Relaxed surfaces of HfAl4C4 (P-3m1)

Miller indices refer to the conventional cell with roughly a = 3.3 Å, c = 21.8 Å. A slab's termination, or an adsorbate's site, needn't be the most stable one. Unless it was free, the lattice is the bulk crystal's, which may come from another functional.

A (0001) slab (8 Al, 8 C and 2 Hf atoms), relaxed in LDA with the first 10 atoms held:
18
Lattice="3.2952 0 0 -1.6476 2.8537 0 0 0 34.8741" pbc="T T F"
Al 0 1.902 11.725
C 0 1.902 13.63
Al 0 0 13.974
Al 0 1.902 15.799
C 0 0 16.113
Al 0 0 18.036
C 0 1.902 18.93
Hf 1.648 0.951 20.278
C 0 0 21.587
Hf 0 1.902 22.895
Al 0 0 7.591
C 1.648 0.951 7.817
Al 1.648 0.951 9.745
C 0 0 10.736
C 1.648 0.951 24.245
Al 0 0 25.14
C 0 0 27.087
Al 1.648 0.951 27.296
